Relaxed surfaces of Y2Mo3O12 (Pba2)

Miller indices refer to the conventional cell with roughly a = 10.3 Å, b = 10.3 Å, c = 10.6 Å. A slab's termination, or an adsorbate's site, needn't be the most stable one. Unless it was free, the lattice is the bulk crystal's, which may come from another functional.

A (110) slab (12 Mo, 48 O and 8 Y atoms), relaxed in RPBE with the first 38 atoms held:
68
Lattice="10.7612 0 0 0 15.0605 0 0 0 25.6096" pbc="T T F"
O 0.399 3.783 10.751
O 0.399 11.313 10.75
O 4.722 0.017 11.093
O 4.721 7.548 11.095
Mo 1.017 2.199 11.239
Mo 1.017 9.73 11.239
O 2.785 2.277 11.317
O 2.785 9.808 11.317
Y 5.118 2.335 11.374
O 8.979 7.14 11.415
Y 5.118 9.865 11.374
O 8.979 14.67 11.415
O 4.629 4.73 11.84
O 4.629 12.26 11.84
O 6.902 1.39 12.414
O 6.902 8.92 12.414
Mo 7.941 0 12.805
O 0.399 1.71 12.822
O 0.399 5.82 12.787
Mo 7.941 7.53 12.805
O 0.399 9.241 12.822
O 0.399 13.349 12.787
O 6.902 6.141 13.195
O 6.902 13.671 13.196
O 4.629 2.801 13.77
O 4.629 10.331 13.769
O 8.979 0.391 14.195
Y 5.118 5.196 14.235
O 8.979 7.921 14.194
Y 5.118 12.726 14.235
O 2.785 5.253 14.292
O 2.785 12.783 14.293
Mo 1.017 5.331 14.371
Mo 1.017 12.861 14.371
O 4.722 7.513 14.516
O 4.721 15.043 14.515
O 0.399 3.748 14.859
O 0.399 11.278 14.86
O 7.333 4.027 7.311
O 8.929 2.234 8.696
Mo 7.932 3.631 8.868
O 4.652 5.529 9.047
O 4.968 12.954 9.104
O 9.022 5.039 9.461
O 6.49 3.125 9.987
O 0.516 8.466 10.12
O 0.627 0.794 10.164
O 2.391 13.493 10.278
O 2.253 6.021 10.434
Y 10.688 5.953 10.502
Mo 4.169 13.492 10.532
Mo 4.04 5.946 10.583
Y 0.218 13.753 10.698
Y 0.218 8.838 14.911
Mo 4.04 1.585 15.026
Y 10.688 1.577 15.107
Mo 4.169 9.098 15.077
O 2.253 1.51 15.176
O 2.391 9.098 15.332
O 0.627 6.736 15.446
O 0.516 14.125 15.489
O 6.49 4.405 15.623
O 9.022 2.492 16.148
O 4.968 9.637 16.506
O 4.652 2.002 16.563
Mo 7.932 3.899 16.742
O 8.929 5.296 16.914
O 7.333 3.503 18.299

A (110) slab with H added as an adsorbate (1 H, 12 Mo, 48 O and 8 Y atoms, net moment 0.8 μB), relaxed in RPBE with the first 51 atoms held:
69
Lattice="10.7612 0 0 0 15.0605 0 0 0 25.6096" pbc="T T F"
O 7.333 4.027 6.061
O 8.929 2.234 7.446
Mo 7.932 3.631 7.618
O 4.652 5.529 7.797
O 4.968 12.954 7.854
O 9.022 5.039 8.211
O 6.49 3.125 8.737
O 0.627 0.794 8.914
O 0.516 8.466 8.87
O 2.391 13.493 9.028
O 2.253 6.021 9.184
Mo 4.04 5.946 9.333
Y 10.688 5.953 9.252
Mo 4.169 13.492 9.282
Y 0.218 13.753 9.448
O 0.399 3.783 9.501
O 0.399 11.313 9.5
O 4.722 0.017 9.843
O 4.721 7.548 9.845
Mo 1.017 2.199 9.989
Mo 1.017 9.73 9.989
O 2.785 2.277 10.067
Y 5.118 2.335 10.124
O 2.785 9.808 10.067
Y 5.118 9.865 10.124
O 8.979 7.14 10.165
O 8.979 14.67 10.165
O 4.629 4.73 10.59
O 4.629 12.26 10.59
O 6.902 1.39 11.164
O 6.902 8.92 11.164
O 0.399 5.82 11.537
O 0.399 13.349 11.537
Mo 7.941 0 11.555
O 0.399 1.71 11.572
Mo 7.941 7.53 11.555
O 0.399 9.241 11.572
O 6.902 6.141 11.945
O 6.902 13.671 11.946
O 4.629 2.801 12.52
O 4.629 10.331 12.519
O 8.979 0.391 12.945
O 8.979 7.921 12.944
Y 5.118 5.196 12.985
O 2.785 5.253 13.042
Y 5.118 12.726 12.985
O 2.785 12.783 13.043
Mo 1.017 5.331 13.121
Mo 1.017 12.861 13.121
O 4.722 7.513 13.266
O 4.721 15.043 13.265
O 0.341 3.78 13.682
Y 0.237 8.929 13.657
O 0.301 11.292 13.703
Y 10.759 1.517 13.758
Mo 4.074 1.576 13.772
Mo 4.173 9.117 13.843
O 2.291 1.536 13.922
O 2.372 9.096 14.094
O 0.591 6.709 14.194
O 0.555 14.225 14.175
O 6.63 4.391 14.432
O 8.932 2.478 14.932
O 4.715 1.994 15.329
O 4.966 9.714 15.26
Mo 7.785 3.664 15.627
O 8.687 4.894 16.383
H 5.972 2.391 16.606
O 6.772 2.839 16.983

A (110) slab with H added as an adsorbate (1 H, 12 Mo, 48 O and 8 Y atoms, net moment 0.8 μB), relaxed in RPBE with the first 51 atoms held:
69
Lattice="10.7612 0 0 0 15.0605 0 0 0 25.6096" pbc="T T F"
O 7.333 4.027 6.061
O 8.929 2.234 7.446
Mo 7.932 3.631 7.618
O 4.652 5.529 7.797
O 4.968 12.954 7.854
O 9.022 5.039 8.211
O 6.49 3.125 8.737
O 0.627 0.794 8.914
O 0.516 8.466 8.87
O 2.391 13.493 9.028
O 2.253 6.021 9.184
Mo 4.04 5.946 9.333
Y 10.688 5.953 9.252
Mo 4.169 13.492 9.282
Y 0.218 13.753 9.448
O 0.399 3.783 9.501
O 0.399 11.313 9.5
O 4.722 0.017 9.843
O 4.721 7.548 9.845
Mo 1.017 2.199 9.989
Mo 1.017 9.73 9.989
O 2.785 2.277 10.067
Y 5.118 2.335 10.124
O 2.785 9.808 10.067
Y 5.118 9.865 10.124
O 8.979 7.14 10.165
O 8.979 14.67 10.165
O 4.629 4.73 10.59
O 4.629 12.26 10.59
O 6.902 1.39 11.164
O 6.902 8.92 11.164
O 0.399 5.82 11.537
O 0.399 13.349 11.537
Mo 7.941 0 11.555
O 0.399 1.71 11.572
Mo 7.941 7.53 11.555
O 0.399 9.241 11.572
O 6.902 6.141 11.945
O 6.902 13.671 11.946
O 4.629 2.801 12.52
O 4.629 10.331 12.519
O 8.979 0.391 12.945
O 8.979 7.921 12.944
Y 5.118 5.196 12.985
O 2.785 5.253 13.042
Y 5.118 12.726 12.985
O 2.785 12.783 13.043
Mo 1.017 5.331 13.121
Mo 1.017 12.861 13.121
O 4.722 7.513 13.266
O 4.721 15.043 13.265
O 0.33 3.786 13.689
Y 0.244 8.93 13.651
O 0.301 11.291 13.701
Y 0.006 1.516 13.754
Mo 4.054 1.576 13.768
Mo 4.176 9.118 13.845
O 2.26 1.531 13.916
O 2.375 9.098 14.103
O 0.597 6.712 14.195
O 0.549 14.215 14.181
O 6.601 4.397 14.484
O 8.941 2.514 14.971
O 4.677 2.012 15.303
O 4.974 9.715 15.262
Mo 7.847 3.755 15.638
O 8.895 5.234 16.229
O 7.097 3.12 17.026
H 8.954 5.384 17.187

A (110) slab (12 Mo, 48 O and 8 Y atoms), relaxed in RPBE with the first 51 atoms held:
68
Lattice="10.7612 0 0 0 15.0605 0 0 0 25.6096" pbc="T T F"
O 7.333 4.027 6.061
O 8.929 2.234 7.446
Mo 7.932 3.631 7.618
O 4.652 5.529 7.797
O 4.968 12.954 7.854
O 9.022 5.039 8.211
O 6.49 3.125 8.737
O 0.627 0.794 8.914
O 0.516 8.466 8.87
O 2.391 13.493 9.028
O 2.253 6.021 9.184
Mo 4.04 5.946 9.333
Y 10.688 5.953 9.252
Mo 4.169 13.492 9.282
Y 0.218 13.753 9.448
O 0.399 3.783 9.501
O 0.399 11.313 9.5
O 4.722 0.017 9.843
O 4.721 7.548 9.845
Mo 1.017 2.199 9.989
Mo 1.017 9.73 9.989
O 2.785 2.277 10.067
Y 5.118 2.335 10.124
O 2.785 9.808 10.067
Y 5.118 9.865 10.124
O 8.979 7.14 10.165
O 8.979 14.67 10.165
O 4.629 4.73 10.59
O 4.629 12.26 10.59
O 6.902 1.39 11.164
O 6.902 8.92 11.164
O 0.399 5.82 11.537
O 0.399 13.349 11.537
Mo 7.941 0 11.555
O 0.399 1.71 11.572
Mo 7.941 7.53 11.555
O 0.399 9.241 11.572
O 6.902 6.141 11.945
O 6.902 13.671 11.946
O 4.629 2.801 12.52
O 4.629 10.331 12.519
O 8.979 0.391 12.945
O 8.979 7.921 12.944
Y 5.118 5.196 12.985
O 2.785 5.253 13.042
Y 5.118 12.726 12.985
O 2.785 12.783 13.043
Mo 1.017 5.331 13.121
Mo 1.017 12.861 13.121
O 4.722 7.513 13.266
O 4.721 15.043 13.265
O 0.359 3.793 13.669
Y 0.207 8.862 13.667
O 0.308 11.295 13.672
Mo 4.037 1.586 13.775
Mo 4.165 9.099 13.826
O 2.248 1.531 13.918
Y 10.679 1.601 13.859
O 2.386 9.114 14.071
O 0.636 6.75 14.179
O 0.547 14.15 14.215
O 6.485 4.404 14.378
O 9.006 2.483 14.909
O 4.647 2.002 15.312
O 4.96 9.637 15.256
Mo 7.915 3.89 15.506
O 8.908 5.286 15.702
O 7.301 3.48 17.054

A (001) slab (12 Mo, 48 O and 8 Y atoms), relaxed in r2SCAN with the first 24 atoms held:
68
Lattice="10.3194 0 0 0 10.3525 0 0 0 26.343" pbc="T T F"
O 7.186 0.046 6.358
O 2.033 5.133 6.353
O 8.298 5.219 6.365
O 3.133 10.306 6.361
Mo 3.057 0.056 8.043
Mo 8.217 5.119 8.047
Mo 2.102 5.233 8.035
Mo 7.261 10.296 8.039
O 1.283 0.011 8.536
O 3.72 1.644 8.54
O 8.878 3.532 8.549
O 3.875 5.187 8.534
O 6.442 5.165 8.536
O 1.434 6.82 8.531
O 6.598 8.708 8.538
O 9.036 10.342 8.532
O 6.44 1.378 8.715
O 1.28 3.798 8.708
O 9.034 6.554 8.725
O 3.878 8.975 8.72
Y 0.045 1.926 9.162
Y 5.206 3.25 9.162
Y 5.113 7.103 9.162
Y 10.273 8.426 9.162
O 1.445 1.825 10.893
O 9.01 1.795 10.905
O 3.851 3.38 10.904
O 6.606 3.352 10.893
O 3.714 6.996 10.894
O 6.469 6.976 10.904
O 8.874 8.534 10.894
O 1.309 8.552 10.902
Mo 2.631 2.619 11.922
Mo 7.791 2.557 11.922
Mo 7.69 7.735 11.922
Mo 2.529 7.793 11.922
O 7.006 1.333 12.921
O 1.848 3.843 12.922
O 8.475 6.51 12.919
O 3.311 9.018 12.92
O 3.404 1.432 12.964
O 8.564 3.744 12.965
O 1.755 6.607 12.966
O 6.917 8.92 12.967
Y 3.245 0.008 14.676
Y 1.916 5.185 14.678
Y 8.405 5.168 14.675
Y 7.074 10.345 14.678
O 1.407 1.301 15.09
O 6.566 3.876 15.092
O 3.754 6.478 15.089
O 8.913 9.052 15.097
O 5.167 1.287 15.311
O 8.712 1.431 15.32
O 3.552 3.745 15.324
O 0.006 3.889 15.311
O 10.314 6.464 15.311
O 6.768 6.609 15.319
O 1.607 8.922 15.322
O 5.152 9.066 15.311
Mo 10.298 2.111 15.795
Mo 5.139 3.065 15.797
Mo 5.182 7.288 15.795
Mo 0.022 8.241 15.798
O 0.111 2.027 17.473
O 5.271 3.146 17.476
O 5.051 7.203 17.473
O 10.212 8.321 17.477

A (001) slab with H added as an adsorbate (1 H, 12 Mo, 48 O and 8 Y atoms, net moment 1 μB), relaxed in r2SCAN with the first 24 atoms held:
69
Lattice="10.3194 0 0 0 10.3525 0 0 0 26.343" pbc="T T F"
O 7.186 0.046 6.358
O 2.033 5.133 6.353
O 8.298 5.219 6.365
O 3.133 10.306 6.361
Mo 3.057 0.056 8.043
Mo 8.217 5.119 8.047
Mo 2.102 5.233 8.035
Mo 7.261 10.296 8.039
O 1.283 0.011 8.536
O 3.72 1.644 8.54
O 8.878 3.532 8.549
O 3.875 5.187 8.534
O 6.442 5.165 8.536
O 1.434 6.82 8.531
O 6.598 8.708 8.538
O 9.036 10.342 8.532
O 6.44 1.378 8.715
O 1.28 3.798 8.708
O 9.034 6.554 8.725
O 3.878 8.975 8.72
Y 0.045 1.926 9.162
Y 5.206 3.25 9.162
Y 5.113 7.103 9.162
Y 10.273 8.426 9.162
O 1.477 1.786 10.862
O 9.043 1.841 10.935
O 3.859 3.375 10.921
O 6.619 3.367 10.882
O 6.482 6.949 10.893
O 3.734 7.019 10.896
O 1.294 8.527 10.919
O 8.858 8.549 10.882
Mo 2.63 2.593 11.915
Mo 7.799 2.595 11.933
Mo 2.527 7.776 11.928
Mo 7.674 7.75 11.912
O 7.005 1.372 12.922
O 1.795 3.782 12.911
O 1.797 6.546 12.947
O 8.472 6.566 12.942
O 6.862 8.948 12.915
O 3.388 1.404 12.971
O 8.534 3.801 12.985
O 3.28 8.99 12.966
Y 3.249 0.021 14.699
Y 1.859 5.135 14.679
Y 8.439 5.218 14.702
Y 7.029 10.325 14.657
O 1.408 1.186 15.204
O 3.679 3.825 15.202
O 6.573 6.498 15.178
O 8.687 8.931 15.218
O 5.15 1.278 15.314
O 8.733 1.341 15.271
O 0.006 3.809 15.313
O 6.705 3.794 15.266
O 0.042 6.427 15.305
O 3.523 6.599 15.298
H 2.29 7.899 15.336
O 5.123 9.047 15.336
O 1.744 8.71 15.419
Mo 10.271 2.042 15.821
Mo 5.176 3.058 15.815
Mo 5.113 7.277 15.829
Mo 10.16 8.218 15.98
O 10.305 1.986 17.506
O 5.139 3.122 17.499
O 5.187 7.202 17.51
O 10.145 8.192 17.66

A (001) slab with H added as an adsorbate (1 H, 12 Mo, 48 O and 8 Y atoms, net moment 1 μB), relaxed in r2SCAN with the first 24 atoms held:
69
Lattice="10.3194 0 0 0 10.3525 0 0 0 26.343" pbc="T T F"
O 7.186 0.046 6.358
O 2.033 5.133 6.353
O 8.298 5.219 6.365
O 3.133 10.306 6.361
Mo 3.057 0.056 8.043
Mo 8.217 5.119 8.047
Mo 2.102 5.233 8.035
Mo 7.261 10.296 8.039
O 1.283 0.011 8.536
O 3.72 1.644 8.54
O 8.878 3.532 8.549
O 3.875 5.187 8.534
O 6.442 5.165 8.536
O 1.434 6.82 8.531
O 6.598 8.708 8.538
O 9.036 10.342 8.532
O 6.44 1.378 8.715
O 1.28 3.798 8.708
O 9.034 6.554 8.725
O 3.878 8.975 8.72
Y 0.045 1.926 9.162
Y 5.206 3.25 9.162
Y 5.113 7.103 9.162
Y 10.273 8.426 9.162
O 1.452 1.815 10.883
O 9.01 1.79 10.897
O 6.598 3.343 10.889
O 3.849 3.385 10.901
O 3.715 7.006 10.905
O 6.464 6.997 10.913
O 1.301 8.535 10.919
O 8.868 8.554 10.887
Mo 2.614 2.641 11.911
Mo 7.804 2.574 11.915
Mo 2.537 7.804 11.939
Mo 7.684 7.768 11.926
O 8.596 3.789 12.904
O 1.807 3.881 12.86
O 8.475 6.558 12.94
O 3.317 9.05 12.923
O 7.049 1.369 12.958
O 3.37 1.478 13.003
O 1.79 6.63 13.012
O 6.919 8.962 12.963
Y 3.338 0.043 14.666
Y 7.055 0.028 14.714
Y 1.869 5.137 14.689
Y 8.423 5.165 14.653
O 6.532 3.903 14.902
O 8.902 9.103 15.104
O 3.549 3.735 15.231
O 3.712 6.482 15.234
O 5.172 1.306 15.321
O 10.312 3.939 15.271
O 0.006 6.536 15.31
O 5.144 9.074 15.301
O 1.383 1.357 15.383
O 6.739 6.587 15.374
O 1.55 9.105 15.353
H 1.132 0.428 15.563
O 8.476 1.515 15.589
Mo 5.154 3.116 15.707
Mo 10.317 8.29 15.81
Mo 5.171 7.302 15.855
Mo 10.036 2.246 16.14
O 5.337 3.316 17.371
O 5.088 7.299 17.538
O 10.165 8.365 17.487
O 10.251 2.435 17.797

A (001) slab with H added as an adsorbate (1 H, 12 Mo, 48 O and 8 Y atoms, net moment 1 μB), relaxed in r2SCAN with the first 24 atoms held:
69
Lattice="10.3194 0 0 0 10.3525 0 0 0 26.343" pbc="T T F"
O 0.113 2.033 6.354
O 5.276 3.139 6.353
O 5.045 7.21 6.355
O 10.205 8.315 6.354
Mo 10.296 2.113 8.033
Mo 5.135 3.063 8.032
Mo 5.187 7.289 8.033
Mo 0.027 8.239 8.032
O 5.17 1.287 8.524
O 8.707 1.434 8.501
O 3.545 3.742 8.493
O 0.009 3.89 8.522
O 10.313 6.463 8.525
O 6.777 6.612 8.496
O 1.616 8.919 8.495
O 5.151 9.066 8.523
O 1.401 1.297 8.739
O 6.557 3.88 8.74
O 3.766 6.472 8.743
O 8.923 9.054 8.74
Y 3.242 0.023 9.151
Y 1.919 5.199 9.15
Y 8.402 5.154 9.151
Y 7.079 10.33 9.152
O 6.96 1.338 10.899
O 3.422 1.448 10.852
O 8.521 3.743 10.876
O 1.853 3.852 10.904
O 8.465 6.502 10.91
O 1.788 6.615 10.865
O 6.909 8.905 10.863
O 3.366 9.016 10.891
Mo 2.618 2.611 11.897
Mo 7.738 2.555 11.911
Mo 7.706 7.739 11.911
Mo 2.582 7.798 11.896
O 1.411 1.777 12.869
O 8.964 1.771 12.902
O 3.755 6.995 12.935
O 1.366 8.582 12.899
O 8.916 8.569 12.882
O 6.563 3.348 12.961
O 3.806 3.355 12.964
O 6.512 6.996 12.977
Y 0.041 1.897 14.612
Y 0.002 8.447 14.614
Y 5.162 3.266 14.707
Y 5.125 7.09 14.701
O 9.059 6.547 14.93
O 6.466 1.411 15.146
O 1.353 3.682 15.077
O 3.883 8.957 15.104
O 8.916 3.568 15.179
O 1.296 0.007 15.271
O 3.753 1.606 15.34
O 1.479 6.877 15.289
O 6.592 8.73 15.347
O 9.045 10.339 15.277
O 3.867 5.182 15.35
O 6.472 5.178 15.374
Mo 8.282 5.146 15.707
Mo 2.031 5.218 15.712
Mo 3.06 0.025 15.8
Mo 7.281 10.318 15.809
O 8.59 5.28 17.373
O 7.252 0.083 17.493
O 1.639 5.11 17.548
O 3.106 10.242 17.482
H 0.701 5.156 17.803

A (001) slab with H added as an adsorbate (1 H, 12 Mo, 48 O and 8 Y atoms, net moment 1 μB), relaxed in r2SCAN with the first 24 atoms held:
69
Lattice="10.3194 0 0 0 10.3525 0 0 0 26.343" pbc="T T F"
O 7.186 0.046 6.358
O 2.033 5.133 6.353
O 8.298 5.219 6.365
O 3.133 10.306 6.361
Mo 3.057 0.056 8.043
Mo 8.217 5.119 8.047
Mo 2.102 5.233 8.035
Mo 7.261 10.296 8.039
O 1.283 0.011 8.536
O 3.72 1.644 8.54
O 8.878 3.532 8.549
O 3.875 5.187 8.534
O 6.442 5.165 8.536
O 1.434 6.82 8.531
O 6.598 8.708 8.538
O 9.036 10.342 8.532
O 6.44 1.378 8.715
O 1.28 3.798 8.708
O 9.034 6.554 8.725
O 3.878 8.975 8.72
Y 0.045 1.926 9.162
Y 5.206 3.25 9.162
Y 5.113 7.103 9.162
Y 10.273 8.426 9.162
O 1.443 1.844 10.894
O 9.012 1.81 10.906
O 3.843 3.416 10.892
O 6.613 3.383 10.883
O 6.479 6.948 10.898
O 3.707 6.973 10.893
O 1.303 8.524 10.912
O 8.875 8.512 10.9
Mo 2.637 2.64 11.914
Mo 7.786 2.573 11.914
Mo 7.685 7.717 11.926
Mo 2.533 7.776 11.928
O 6.978 1.34 12.882
O 3.438 1.443 12.922
O 1.86 3.842 12.945
O 6.883 8.914 12.934
O 3.335 9.02 12.885
O 8.556 3.739 12.983
O 8.46 6.508 12.954
O 1.773 6.608 13.008
Y 3.268 0.032 14.629
Y 7.059 0.006 14.628
Y 1.903 5.166 14.718
Y 8.413 5.153 14.711
O 8.953 9.091 14.935
O 1.491 1.354 15.091
O 6.554 3.9 15.107
O 3.753 6.479 15.15
O 1.606 8.941 15.223
O 5.169 1.3 15.286
O 8.623 1.484 15.317
O 5.156 9.073 15.296
O 3.559 3.758 15.361
O 0.005 3.883 15.363
O 10.305 6.494 15.383
O 6.777 6.62 15.368
Mo 10.281 2.044 15.727
Mo 0.021 8.302 15.725
Mo 5.143 3.066 15.811
Mo 5.186 7.306 15.822
O 10.186 8.597 17.391
O 5.289 3.116 17.492
O 5.059 7.272 17.505
O 0.078 1.688 17.57
H 0.034 0.757 17.844

A (001) slab (12 Mo, 48 O and 8 Y atoms), relaxed in r2SCAN with the first 24 atoms held:
68
Lattice="10.3194 0 0 0 10.3525 0 0 0 26.343" pbc="T T F"
O 0.113 2.033 6.354
O 5.276 3.139 6.353
O 5.045 7.21 6.355
O 10.205 8.315 6.354
Mo 10.296 2.113 8.033
Mo 5.135 3.063 8.032
Mo 5.187 7.289 8.033
Mo 0.027 8.239 8.032
O 5.17 1.287 8.524
O 8.707 1.434 8.501
O 3.545 3.742 8.493
O 0.009 3.89 8.522
O 10.313 6.463 8.525
O 6.777 6.612 8.496
O 1.616 8.919 8.495
O 5.151 9.066 8.523
O 1.401 1.297 8.739
O 6.557 3.88 8.74
O 3.766 6.472 8.743
O 8.923 9.054 8.74
Y 3.242 0.023 9.151
Y 1.919 5.199 9.15
Y 8.402 5.154 9.151
Y 7.079 10.33 9.152
O 6.986 1.328 10.902
O 3.391 1.44 10.866
O 8.543 3.738 10.867
O 1.832 3.847 10.901
O 8.484 6.503 10.904
O 1.774 6.616 10.866
O 6.928 8.912 10.864
O 3.335 9.021 10.901
Mo 2.598 2.617 11.906
Mo 7.756 2.557 11.906
Mo 7.721 7.737 11.906
Mo 2.564 7.794 11.905
O 1.402 1.808 12.912
O 8.967 1.798 12.934
O 3.804 3.374 12.943
O 6.562 3.357 12.922
O 3.755 6.988 12.921
O 6.515 6.987 12.946
O 8.92 8.547 12.909
O 1.356 8.557 12.934
Y 0.019 1.922 14.658
Y 5.176 3.255 14.669
Y 5.139 7.101 14.669
Y 10.301 8.433 14.656
O 6.457 1.409 15.106
O 1.3 3.773 15.068
O 9.021 6.583 15.069
O 3.858 8.948 15.085
O 1.28 0.011 15.296
O 3.731 1.617 15.297
O 8.896 3.564 15.287
O 3.879 5.183 15.308
O 6.441 5.171 15.295
O 1.427 6.793 15.285
O 6.58 8.74 15.312
O 9.035 10.343 15.291
Mo 3.056 0.031 15.782
Mo 8.219 5.149 15.771
Mo 2.098 5.207 15.773
Mo 7.264 10.323 15.794
O 7.197 0.089 17.474
O 2.001 5.083 17.452
O 8.306 5.273 17.45
O 3.139 10.262 17.462

A (221) slab (36 Mo, 144 O and 24 Y atoms), relaxed in r2SCAN with the first 76 atoms held:
204
Lattice="14.6173 0 0 7.2852 22.4266 0 0 0 27.1822" pbc="T T F"
O 17.42 11.072 11.587
O 14.393 4.411 11.675
O 10.017 11.041 11.676
O 3.281 2.146 11.923
O 10.805 2.072 11.928
O 6.991 4.269 11.877
O 6.36 17.858 12.042
O 13.749 17.832 12.118
Y 16.065 17.242 12.281
Y 8.658 17.21 12.374
O 10.915 17.664 12.423
O 9.608 21.882 12.434
O 15.005 15.278 12.471
O 19.673 21.852 12.521
O 12.919 22.245 12.623
O 16.363 22.254 12.595
O 3.698 6.194 12.708
Mo 16.726 6.938 12.689
O 7.603 15.265 12.717
Mo 9.592 6.881 12.854
O 13.246 13.036 12.859
O 5.966 12.902 13.041
O 18.298 17.306 13.002
O 16.234 19.433 12.973
Y 13.338 5.732 13.144
Y 5.931 5.7 13.237
O 16.83 8.616 13.178
O 9.676 8.566 13.324
O 11.979 10.465 13.347
Mo 12.405 17.937 13.311
O 8.6 19.326 13.283
O 11.081 6.119 13.385
O 4.577 10.434 13.436
O 16.03 12.771 13.419
Mo 14.663 13.878 13.479
Mo 19.888 17.88 13.475
Mo 3.598 2.628 13.588
Mo 11.113 2.635 13.567
O 12.522 3.688 13.563
O 8.751 12.766 13.645
O 4.977 3.722 13.674
O 8.247 6.063 13.729
O 13.397 7.958 13.732
Mo 7.333 13.811 13.675
O 15.636 6.037 13.805
O 7.395 10.205 13.78
Mo 8.863 20.997 13.752
Mo 16.134 20.985 13.787
Y 16.911 10.777 13.942
O 5.762 7.852 14.041
Y 9.658 10.759 13.994
O 12.32 19.554 13.979
O 19.783 19.504 14.125
O 2.189 3.455 14.239
O 9.734 3.55 14.173
O 7.323 21.688 14.237
Mo 5.862 9.575 14.356
Mo 13.133 9.563 14.392
O 14.673 10.406 14.436
O 3.906 1.174 14.532
O 11.43 1.23 14.581
O 9.326 16.762 14.579
O 12.67 16.76 14.586
O 15.971 16.927 14.56
O 14.602 21.126 14.629
O 6.025 16.878 14.703
Y 12.339 21.694 14.802
Y 19.702 21.676 14.854
O 17.42 21.095 15.041
O 14.393 14.433 15.13
O 10.017 21.064 15.131
O 6.991 14.291 15.332
O 10.805 12.095 15.382
O 17.899 12.168 15.378
O 13.692 5.454 15.497
O 6.464 5.428 15.572
O 16.45 19.36 7.649
O 8.734 19.143 7.657
O 17.887 14.985 8.306
O 10.415 15.044 8.361
O 6.548 7.82 8.589
O 13.87 7.813 8.745
O 10.931 7.452 8.809
O 9.401 11.585 8.94
O 15.435 5.282 8.995
Y 16.087 7.341 9.012
Y 8.712 7.214 9.125
O 7.851 5.255 9.174
O 3.733 7.35 9.248
O 11.127 18.731 9.214
Mo 9.437 19.315 9.194
O 13.283 3.458 9.254
O 16.31 12.324 9.253
Mo 16.831 19.304 9.297
O 16.229 9.51 9.383
O 5.976 3.149 9.496
O 18.462 18.613 9.552
O 9.346 21.025 9.633
Mo 12.4 7.914 9.731
O 1.3 2.576 9.846
Mo 5.315 7.937 9.85
O 5.38 16.16 9.77
O 11.746 0.337 9.915
Mo 11.024 15.079 9.937
Mo 18.507 15.121 9.871
Y 6.035 18.193 9.868
Y 13.209 18.188 9.949
O 16.805 20.951 9.93
Mo 14.744 3.925 9.973
O 12.467 16.185 9.954
O 4.383 0.278 10.056
O 8.714 2.655 10.076
O 8.489 9.161 10.069
O 15.529 18.277 10.136
Mo 7.37 3.831 10.177
O 20.609 20.361 10.216
O 7.292 0.326 10.33
O 12.192 9.58 10.277
Mo 8.764 10.898 10.348
Mo 16.098 11.029 10.314
O 8.339 18.312 10.296
O 5.138 9.617 10.372
O 11.537 13.415 10.42
Y 2.207 0.717 10.545
O 18.964 13.485 10.488
O 13.158 20.287 10.544
Y 9.579 0.729 10.593
O 7.213 11.658 10.764
O 14.543 0.409 10.887
O 17.293 15.94 10.888
Mo 13.078 22.037 10.88
Mo 20.288 21.984 10.877
O 9.761 15.744 10.997
O 9.366 6.668 11.131
O 12.641 6.874 11.126
O 15.939 6.969 11.12
O 14.484 11.139 11.066
O 5.916 6.981 11.204
Y 12.288 11.615 11.367
Y 5.059 11.664 11.425
Y 8.728 4.876 15.717
Y 15.96 4.818 15.791
O 12.372 9.355 15.962
O 16.826 9.43 15.955
O 9.068 9.679 16.033
O 6.251 0.722 16.066
O 3.555 5.096 16.144
O 5.656 9.867 16.073
O 18.195 16.144 16.238
Mo 16.617 16.921 16.196
O 13.581 0.546 16.337
Mo 9.498 16.85 16.333
O 10.843 5.094 16.38
Y 13.238 15.75 16.535
Y 5.86 15.753 16.639
O 15.324 2.964 16.73
O 7.982 3.079 16.659
O 16.828 18.609 16.724
Mo 5.14 5.536 16.829
O 8.635 6.952 16.779
O 10.95 16 16.816
O 9.741 18.544 16.824
Mo 12.508 5.422 16.906
O 16.014 6.834 16.908
O 11.995 20.671 16.914
O 19.199 20.593 17.002
Mo 11.191 12.567 17.076
Mo 18.246 12.629 17.085
O 12.479 13.804 17.146
O 8.043 16.229 17.121
O 8.932 0.34 17.179
Mo 7.473 1.421 17.157
O 15.406 16.139 17.209
O 13.209 17.975 17.199
Y 16.9 20.743 17.21
Mo 14.824 1.337 17.34
O 4.877 13.906 17.251
Y 9.681 20.681 17.285
O 1.667 0.257 17.436
O 5.074 7.222 17.398
Mo 16.268 8.526 17.359
Mo 8.812 8.596 17.395
O 20.263 17.865 17.514
O 7.497 20.135 17.537
O 12.59 6.973 17.781
O 9.777 13.165 17.796
O 16.802 13.184 17.774
Mo 13.161 19.602 17.88
Mo 20.456 19.578 17.915
O 14.813 20.285 17.926
O 12.998 4.213 17.978
O 14.723 9.165 17.999
O 5.518 4.527 18.131
Y 12.469 9.137 18.109
Y 5.114 9.277 18.097
O 4.206 11.229 18.068
O 11.79 11.176 18.061
O 7.349 9.053 18.324
O 10.261 8.668 18.41
O 2.944 8.643 18.558
O 6.832 1.461 18.719
O 14.218 1.48 18.91
O 12.484 19.513 19.434
O 20.137 19.753 19.567
